Relaxed structures: Pm-3m YPd3(110) on Cmcm Hf3AlN(001)

4 cells of YPd3(110) on 5 of Hf3AlN(001), with [1-1-2] along [510]; the film is strained by +0.9% and −1.9% in the plane and +0.5% along its normal. The learned potential PET-MAD placed the film on the substrate, for up to three pairs of terminations. DFT then relaxed up to 6 Å on each side of the interface, with the rest of the substrate held and the rest of the film rigid, and the same atoms of each slab alone.

The interface (15 Al, 45 Hf, 15 N, 48 Pd and 16 Y atoms), relaxed in r2SCAN+rVV10:
139
Lattice="-8.237 -5.6627 0 8.237 -5.6627 0 0 0 38.4" pbc="T T F"
Hf -3.292 -7.142 7.61
Hf 0.003 -7.142 7.61
Hf 3.298 -7.142 7.61
Hf -1.645 -1.48 7.61
Hf 1.65 -1.48 7.61
N -4.944 -5.727 7.77
N -1.65 -5.727 7.77
N 1.645 -5.727 7.77
N 4.94 -5.727 7.77
N -0.002 -0.064 7.77
Hf -1.65 -9.894 8.216
Hf 1.645 -9.894 8.216
Hf -3.297 -4.231 8.216
Hf -0.003 -4.231 8.216
Hf 3.292 -4.231 8.216
Al -3.288 -8.481 10.079
Al 0.007 -8.481 10.079
Al 3.301 -8.481 10.079
Hf -4.94 -6.126 10.099
Hf -1.645 -6.126 10.099
Hf 1.649 -6.126 10.099
Hf 4.944 -6.126 10.099
Al -1.641 -2.818 10.079
Al 1.654 -2.818 10.079
Hf 0.002 -0.463 10.099
Hf -1.648 -9.863 11.95
Hf 1.647 -9.863 11.95
Hf -3.295 -4.2 11.95
Hf -0.001 -4.2 11.95
Hf 3.294 -4.2 11.95
N -4.942 -5.663 12.301
N -1.647 -5.663 12.301
N 1.647 -5.663 12.301
N 4.942 -5.663 12.301
N 0 0 12.301
Hf -3.295 -7.118 12.673
Hf 0 -7.118 12.673
Hf 3.295 -7.118 12.673
Hf -1.647 -1.456 12.673
Hf 1.647 -1.456 12.673
Al -1.659 -8.528 14.533
Al 1.648 -8.544 14.526
Hf -1.659 -5.194 14.511
Hf 1.648 -5.188 14.476
Hf 4.953 -5.194 14.513
Al -3.284 -2.864 14.534
Al 0.003 -2.825 14.52
Al 3.291 -2.827 14.521
Hf 0.004 -10.857 14.551
Hf -4.947 -5.195 14.551
Hf -0.009 -7.164 16.408
Hf 3.304 -7.162 16.411
Hf -3.307 -7.107 16.442
Hf -1.637 -1.442 16.442
Hf 1.647 -1.438 16.464
N 1.647 -5.684 16.589
N -1.638 -5.673 16.692
N 4.932 -5.672 16.701
N -4.939 -5.668 16.834
N -0.003 -0.005 16.837
Hf 0.007 -4.193 16.962
Hf 3.286 -4.192 16.97
Hf -1.647 -9.848 17.12
Hf -3.294 -4.185 17.116
Hf 1.648 -9.86 17.159
Hf 1.64 -6.044 18.742
Al -3.35 -8.52 18.945
Hf -1.49 -6.016 18.89
Hf 4.782 -6.013 18.903
Al -1.584 -2.858 18.937
Al 1.636 -2.95 18.944
Hf -4.838 -6.055 19.122
Hf -0.097 -0.392 19.128
Al 0.009 -8.543 19.157
Al 3.291 -8.545 19.152
Pd -2.966 -4.317 20.372
Pd 6.274 -4.316 20.38
Pd 1.655 -10.058 20.488
Pd 1.673 -7.305 20.91
Pd -2.631 -7.147 20.88
Pd 5.957 -7.147 20.878
Pd 1.683 -4.481 20.855
Pd 1.661 -1.5 20.89
Pd -0.489 -5.839 21.946
Pd 3.829 -5.839 21.963
Pd -4.598 -5.796 22.113
Pd 7.921 -5.796 22.115
Y -0.416 -3.086 22.172
Y 3.749 -3.08 22.182
Y -0.397 -8.627 22.331
Y 3.728 -8.63 22.33
Pd -2.471 -4.473 23.528
Pd 5.804 -4.471 23.534
Pd 1.664 -10.104 23.579
Pd -2.482 -7.26 23.641
Pd 5.816 -7.263 23.639
Pd 1.666 -4.461 23.624
Pd 1.664 -1.632 23.635
Pd 1.667 -7.225 23.677
Pd -0.404 -3.027 25.033
Pd 3.735 -3.026 25.036
Pd -0.401 -8.68 25.083
Pd 3.733 -8.681 25.083
Y 7.855 -5.85 25.095
Y -4.524 -5.849 25.094
Y -0.413 -5.832 25.069
Y 3.746 -5.833 25.071
Pd 1.666 -10.099 26.499
Pd -2.453 -7.263 26.5
Pd 1.665 -7.263 26.5
Pd 5.784 -7.263 26.5
Pd -2.452 -4.436 26.499
Pd 1.666 -4.436 26.499
Pd 5.785 -4.436 26.499
Pd 1.666 -1.6 26.5
Y -0.396 -8.68 27.924
Y 3.723 -8.68 27.924
Y -0.396 -3.017 27.924
Y 3.723 -3.017 27.924
Pd -4.51 -5.846 27.986
Pd -0.392 -5.846 27.986
Pd 3.727 -5.846 27.986
Pd 7.845 -5.846 27.986
Pd 1.666 -10.107 29.449
Pd -2.452 -7.253 29.449
Pd 1.667 -7.253 29.449
Pd 5.785 -7.253 29.449
Pd -2.453 -4.444 29.449
Pd 1.666 -4.444 29.449
Pd 5.784 -4.444 29.449
Pd 1.667 -1.591 29.449
Pd -0.392 -8.681 30.715
Pd 3.726 -8.681 30.715
Pd -0.392 -3.018 30.715
Pd 3.726 -3.018 30.715
Y -4.512 -5.844 30.781
Y -0.393 -5.844 30.781
Y 3.725 -5.844 30.781
Y 7.844 -5.844 30.781

The strained slab of Pm-3m YPd3(110) alone (48 Pd and 16 Y atoms), relaxed in r2SCAN+rVV10:
64
Lattice="-8.237 -5.6627 0 8.237 -5.6627 0 0 0 23.04" pbc="T T F"
Pd 1.666 -10.118 6.577
Pd -2.453 -7.224 6.577
Pd 1.666 -7.225 6.577
Pd 5.784 -7.224 6.577
Pd -2.452 -4.455 6.577
Pd 1.666 -4.455 6.577
Pd 5.785 -4.455 6.577
Pd 1.665 -1.562 6.577
Y -0.394 -8.671 7.83
Y 3.725 -8.671 7.829
Y -0.394 -3.009 7.829
Y 3.724 -3.009 7.829
Pd -4.512 -5.84 7.868
Pd -0.393 -5.84 7.868
Pd 3.725 -5.84 7.868
Pd 7.843 -5.84 7.869
Pd 1.666 -10.083 9.33
Pd -2.453 -7.261 9.33
Pd 1.666 -7.26 9.33
Pd 5.784 -7.261 9.33
Pd -2.453 -4.42 9.33
Pd 1.666 -4.42 9.33
Pd 5.784 -4.42 9.33
Pd 1.666 -1.598 9.33
Y -4.512 -5.841 10.738
Y -0.394 -5.841 10.738
Y 3.725 -5.841 10.738
Y 7.843 -5.841 10.738
Pd -0.394 -8.672 10.755
Pd 3.725 -8.672 10.755
Pd -0.394 -3.01 10.755
Pd 3.725 -3.009 10.755
Pd 1.666 -10.091 12.183
Pd -2.453 -7.255 12.185
Pd 1.665 -7.255 12.185
Pd 5.784 -7.255 12.185
Pd -2.453 -4.428 12.183
Pd 1.666 -4.428 12.183
Pd 5.784 -4.428 12.183
Pd 1.665 -1.593 12.185
Y -0.396 -8.672 13.609
Y 3.722 -8.672 13.609
Y -0.396 -3.009 13.609
Y 3.722 -3.009 13.609
Pd -4.511 -5.839 13.67
Pd -0.392 -5.839 13.67
Pd 3.726 -5.839 13.67
Pd 7.845 -5.839 13.67
Pd 1.665 -10.099 15.133
Pd -2.452 -7.245 15.134
Pd 1.667 -7.245 15.134
Pd 5.785 -7.245 15.134
Pd -2.453 -4.437 15.133
Pd 1.665 -4.437 15.133
Pd 5.784 -4.437 15.133
Pd 1.667 -1.583 15.134
Pd -0.393 -8.673 16.399
Pd 3.726 -8.673 16.399
Pd -0.393 -3.01 16.399
Pd 3.726 -3.01 16.399
Y -4.512 -5.836 16.466
Y -0.394 -5.836 16.466
Y 3.725 -5.836 16.466
Y 7.843 -5.836 16.466

The interface (15 Al, 45 Hf, 15 N, 48 Pd and 16 Y atoms), relaxed in r2SCAN+rVV10:
139
Lattice="-8.237 -5.6627 0 8.237 -5.6627 0 0 0 38.4" pbc="T T F"
Al -3.293 -8.538 7.533
Al 0.002 -8.538 7.533
Al 3.296 -8.538 7.533
Al -1.646 -2.876 7.533
Al 1.649 -2.876 7.533
Hf -4.944 -6.16 7.774
Hf -1.649 -6.16 7.774
Hf 1.646 -6.16 7.774
Hf 4.941 -6.16 7.774
Hf -0.001 -0.497 7.774
Hf -1.649 -9.866 9.499
Hf 1.646 -9.866 9.499
Hf -3.296 -4.203 9.499
Hf -0.001 -4.203 9.499
Hf 3.294 -4.203 9.499
N -4.943 -5.676 9.902
N -1.648 -5.676 9.902
N 1.647 -5.676 9.902
N 4.941 -5.676 9.902
N -0.001 -0.014 9.902
Hf -3.296 -7.131 10.237
Hf -0.001 -7.131 10.237
Hf 3.294 -7.131 10.237
Hf -1.648 -1.468 10.237
Hf 1.646 -1.468 10.237
Hf 0.001 -10.854 12.074
Al -1.646 -8.543 12.084
Al 1.649 -8.543 12.084
Hf -4.942 -5.191 12.074
Hf -1.647 -5.191 12.074
Hf 1.648 -5.191 12.074
Hf 4.943 -5.191 12.074
Al -3.294 -2.88 12.084
Al 0.001 -2.88 12.084
Al 3.296 -2.88 12.084
Hf -3.295 -7.118 13.911
Hf 0 -7.118 13.911
Hf 3.295 -7.118 13.911
Hf -1.647 -1.456 13.911
Hf 1.647 -1.456 13.911
N -4.942 -5.663 14.283
N -1.647 -5.663 14.283
N 1.647 -5.663 14.283
N 4.942 -5.663 14.283
N 0 0 14.283
Hf -1.647 -9.875 14.657
Hf 1.646 -9.867 14.666
Hf -3.298 -4.185 14.682
Hf 0.003 -4.185 14.681
Hf 3.297 -4.203 14.668
Hf -1.647 -6.14 16.413
Al -3.288 -8.523 16.54
Al -0.005 -8.525 16.54
Hf 4.928 -6.153 16.516
Hf -4.939 -6.15 16.462
Hf 1.646 -6.149 16.457
Hf 0.014 -0.488 16.519
Al 3.27 -8.477 16.571
Al -1.646 -2.786 16.562
Al 1.67 -2.812 16.571
Hf 1.647 -9.911 18.537
N -1.646 -5.612 18.519
Hf -3.294 -4.177 18.471
Hf 0.002 -4.175 18.476
Hf 3.297 -4.245 18.526
Hf -1.647 -9.907 18.595
N -4.889 -5.688 18.616
N 1.599 -5.685 18.606
N 4.925 -5.727 18.658
N 0.014 -0.065 18.659
Hf -0.1 -7.083 18.944
Hf -3.184 -7.088 18.953
Hf 3.09 -7.151 19.223
Hf 1.855 -1.494 19.24
Hf -1.655 -1.497 19.312
Pd -3.974 -8.539 20.831
Pd 0.624 -8.543 20.833
Pd -7.976 -5.67 20.865
Pd 4.653 -5.666 20.866
Pd -3.598 -2.84 20.854
Pd 0.27 -2.841 20.856
Pd 0.567 -5.653 21.004
Pd -3.935 -5.649 20.98
Pd -1.682 -7.126 21.773
Pd -5.928 -7.113 22.173
Pd 2.59 -7.111 22.158
Pd -1.665 -1.45 22.24
Y -1.668 -9.834 22.312
Y -1.673 -4.354 22.271
Y -5.803 -4.255 22.366
Y 2.463 -4.263 22.361
Pd -3.739 -8.479 23.672
Pd 0.398 -8.474 23.673
Pd -7.875 -5.678 23.675
Pd -3.733 -5.71 23.711
Pd 0.393 -5.707 23.726
Pd 4.538 -5.68 23.673
Pd -3.696 -2.872 23.707
Pd 0.357 -2.875 23.709
Pd -1.669 -9.914 25.135
Y -1.672 -7.1 25.129
Pd -1.672 -4.278 25.139
Y -5.809 -7.095 25.16
Y 2.471 -7.094 25.158
Pd -5.795 -4.263 25.156
Pd 2.458 -4.263 25.155
Y -1.669 -1.429 25.179
Pd -3.729 -8.511 26.584
Pd 0.389 -8.511 26.584
Pd -7.847 -5.684 26.582
Pd -3.728 -5.684 26.582
Pd 0.39 -5.684 26.582
Pd 4.508 -5.684 26.582
Pd -3.729 -2.848 26.584
Pd 0.389 -2.848 26.584
Y -1.672 -9.928 28.007
Y -5.791 -4.265 28.007
Y -1.672 -4.265 28.007
Y 2.447 -4.265 28.007
Pd -5.787 -7.094 28.069
Pd -1.668 -7.094 28.069
Pd 2.45 -7.094 28.069
Pd -1.668 -1.432 28.069
Pd -3.728 -8.501 29.532
Pd 0.391 -8.501 29.532
Pd -7.848 -5.692 29.532
Pd -3.729 -5.692 29.532
Pd 0.389 -5.692 29.532
Pd 4.508 -5.692 29.532
Pd -3.728 -2.838 29.532
Pd 0.391 -2.838 29.532
Pd -1.669 -9.929 30.798
Pd -5.787 -4.266 30.798
Pd -1.669 -4.266 30.798
Pd 2.45 -4.266 30.798
Y -5.788 -7.092 30.864
Y -1.669 -7.092 30.864
Y 2.449 -7.092 30.864
Y -1.67 -1.429 30.864

The interface (15 Al, 45 Hf, 15 N, 48 Pd and 16 Y atoms), relaxed in r2SCAN+rVV10:
139
Lattice="-8.237 -5.6627 0 8.237 -5.6627 0 0 0 38.4" pbc="T T F"
Hf -3.292 -7.142 7.233
Hf 0.003 -7.142 7.233
Hf 3.298 -7.142 7.233
Hf -1.645 -1.48 7.233
Hf 1.65 -1.48 7.233
N -4.944 -5.727 7.393
N -1.65 -5.727 7.393
N 1.645 -5.727 7.393
N 4.94 -5.727 7.393
N -0.002 -0.064 7.393
Hf -1.65 -9.894 7.839
Hf 1.645 -9.894 7.839
Hf -3.297 -4.231 7.839
Hf -0.003 -4.231 7.839
Hf 3.292 -4.231 7.839
Al -3.288 -8.481 9.702
Al 0.007 -8.481 9.702
Al 3.301 -8.481 9.702
Hf -4.94 -6.126 9.723
Hf -1.645 -6.126 9.723
Hf 1.649 -6.126 9.723
Hf 4.944 -6.126 9.723
Al -1.641 -2.818 9.702
Al 1.654 -2.818 9.702
Hf 0.002 -0.463 9.723
Hf -1.648 -9.863 11.573
Hf 1.647 -9.863 11.573
Hf -3.295 -4.2 11.573
Hf -0.001 -4.2 11.573
Hf 3.294 -4.2 11.573
N -4.942 -5.663 11.924
N -1.647 -5.663 11.924
N 1.647 -5.663 11.924
N 4.942 -5.663 11.924
N 0 0 11.924
Hf -3.295 -7.118 12.296
Hf 0 -7.118 12.296
Hf 3.295 -7.118 12.296
Hf -1.647 -1.456 12.296
Hf 1.647 -1.456 12.296
Al -1.638 -8.512 14.145
Al 1.641 -8.513 14.144
Hf -4.944 -5.175 14.137
Hf -1.633 -5.188 14.141
Hf 1.639 -5.189 14.142
Hf 4.946 -5.174 14.137
Al -3.279 -2.845 14.14
Al 3.282 -2.844 14.144
Hf 0.002 -10.852 14.153
Al 0.004 -2.849 14.168
Hf -3.291 -7.114 16.023
Hf 3.295 -7.114 16.017
Hf -1.636 -1.451 16.049
Hf 0.006 -7.124 16.055
Hf 1.644 -1.449 16.055
N -1.622 -5.667 16.341
N 1.636 -5.669 16.349
N -4.935 -5.632 16.314
N 4.941 -5.634 16.313
N 0.003 -11.296 16.375
Hf -1.658 -9.807 16.714
Hf 1.661 -9.805 16.713
Hf -3.234 -4.185 16.651
Hf 3.246 -4.184 16.658
Hf 0.013 -4.172 16.753
Hf 4.933 -6.063 18.467
Hf -4.929 -6.048 18.469
Hf -0.002 -0.461 18.537
Al -3.557 -8.472 18.616
Al -0.002 -8.469 18.645
Al 3.566 -8.483 18.58
Hf -1.672 -6.126 18.556
Hf 1.696 -6.148 18.576
Al -1.605 -2.936 18.76
Al 1.636 -2.919 18.776
Pd -1.815 -9.845 19.697
Pd 1.845 -9.809 19.712
Pd -5.367 -7.441 20.613
Pd 5.634 -7.335 20.619
Pd 2.937 -7.214 20.648
Pd -2.713 -7.217 20.65
Pd 0.128 -1.826 20.925
Pd 0.111 -7.383 20.95
Y 0.016 -4.574 21.247
Y -3.883 -4.413 21.262
Y 3.984 -4.45 21.294
Y 0.017 -10.314 21.634
Pd 2.092 -8.808 22.736
Pd -6.084 -5.945 22.75
Pd -2.014 -8.803 22.773
Pd -1.948 -5.906 22.819
Pd 2.014 -5.919 22.789
Pd 6.162 -5.925 22.828
Pd -1.929 -3.131 22.846
Pd 2.007 -3.141 22.837
Pd -4.067 -4.512 24.134
Pd 4.129 -4.512 24.149
Y 0.044 -7.361 24.223
Y 4.126 -7.356 24.172
Y -4.065 -7.349 24.172
Pd 0.042 -4.532 24.211
Y 0.049 -1.68 24.247
Pd 0.051 -10.18 24.293
Pd -2.02 -8.77 25.647
Pd 2.099 -8.77 25.647
Pd -6.138 -5.939 25.647
Pd -2.02 -5.939 25.647
Pd 2.099 -5.939 25.647
Pd 6.217 -5.939 25.647
Pd -2.02 -3.107 25.647
Pd 2.099 -3.107 25.647
Y 0.04 -10.189 27.055
Pd -4.078 -7.37 27.129
Pd 0.04 -7.37 27.129
Pd 4.159 -7.37 27.129
Y -4.079 -4.526 27.055
Y 0.04 -4.526 27.055
Y 4.158 -4.526 27.055
Pd 0.04 -1.707 27.129
Pd -6.138 -5.961 28.5
Pd -2.02 -5.961 28.5
Pd 2.099 -5.961 28.5
Pd 6.217 -5.961 28.5
Pd -2.02 -8.747 28.567
Pd 2.099 -8.747 28.567
Pd -2.02 -3.084 28.567
Pd 2.099 -3.084 28.567
Pd 0.04 -10.122 29.829
Pd -4.078 -4.459 29.829
Pd 0.04 -4.459 29.829
Pd 4.159 -4.459 29.829
Y -4.078 -7.322 30.083
Y 0.041 -7.322 30.083
Y 4.159 -7.322 30.083
Y 0.041 -1.66 30.083
Pd -6.139 -5.549 31.171
Pd -2.021 -5.548 31.171
Pd 2.098 -5.548 31.171
Pd 6.216 -5.548 31.171

The strained slab of Pm-3m YPd3(110) alone (48 Pd and 16 Y atoms), relaxed in r2SCAN+rVV10:
64
Lattice="-8.237 -5.6627 0 8.237 -5.6627 0 0 0 25.6" pbc="T T F"
Pd -1.737 -9.063 7.121
Pd 6.265 -6.106 7.436
Pd 2.03 -8.241 7.522
Pd -5.555 -7.338 8.014
Pd -2.975 -7.036 8.228
Y 0.201 -10.205 8.563
Pd -0.175 -7.241 8.627
Y -4.153 -4.493 8.595
Y 0.032 -4.476 8.634
Y 4.233 -4.321 8.566
Pd 4.194 -7.268 8.719
Pd 0.071 -1.705 8.7
Pd 2.081 -5.91 9.902
Pd -2.018 -3.019 9.985
Pd -1.956 -8.749 10.105
Pd 2.123 -8.712 10.132
Pd -6.122 -5.865 10.148
Pd 6.242 -5.857 10.098
Pd 2.079 -3.129 10.119
Pd -1.954 -5.729 10.198
Y -4.038 -7.291 11.432
Pd 0.066 -10.115 11.498
Y 0.075 -7.274 11.54
Y 4.18 -7.268 11.545
Pd 4.16 -4.454 11.457
Pd -4.054 -4.441 11.485
Pd 0.086 -4.445 11.491
Y 0.034 -1.624 11.563
Pd -1.997 -8.691 12.956
Pd 2.122 -8.691 12.956
Pd -6.115 -5.859 12.956
Pd -1.997 -5.859 12.956
Pd 2.122 -5.859 12.956
Pd 6.24 -5.859 12.956
Pd -1.997 -3.028 12.956
Pd 2.122 -3.028 12.956
Y 0.063 -10.11 14.365
Pd -4.055 -7.29 14.438
Pd 0.063 -7.29 14.438
Pd 4.182 -7.29 14.438
Y -4.056 -4.447 14.365
Y 0.063 -4.447 14.365
Y 4.181 -4.447 14.365
Pd 0.064 -1.627 14.438
Pd -6.115 -5.881 15.809
Pd -1.997 -5.881 15.809
Pd 2.122 -5.881 15.809
Pd 6.24 -5.881 15.809
Pd -1.996 -8.667 15.876
Pd 2.122 -8.667 15.876
Pd -1.996 -3.005 15.876
Pd 2.122 -3.005 15.876
Pd 0.063 -10.042 17.139
Pd -4.055 -4.38 17.139
Pd 0.064 -4.38 17.139
Pd 4.182 -4.38 17.139
Y -4.055 -7.243 17.392
Y 0.064 -7.243 17.392
Y 4.183 -7.243 17.392
Y 0.064 -1.581 17.392
Pd -6.116 -5.469 18.48
Pd -1.998 -5.469 18.48
Pd 2.121 -5.469 18.48
Pd 6.239 -5.469 18.48
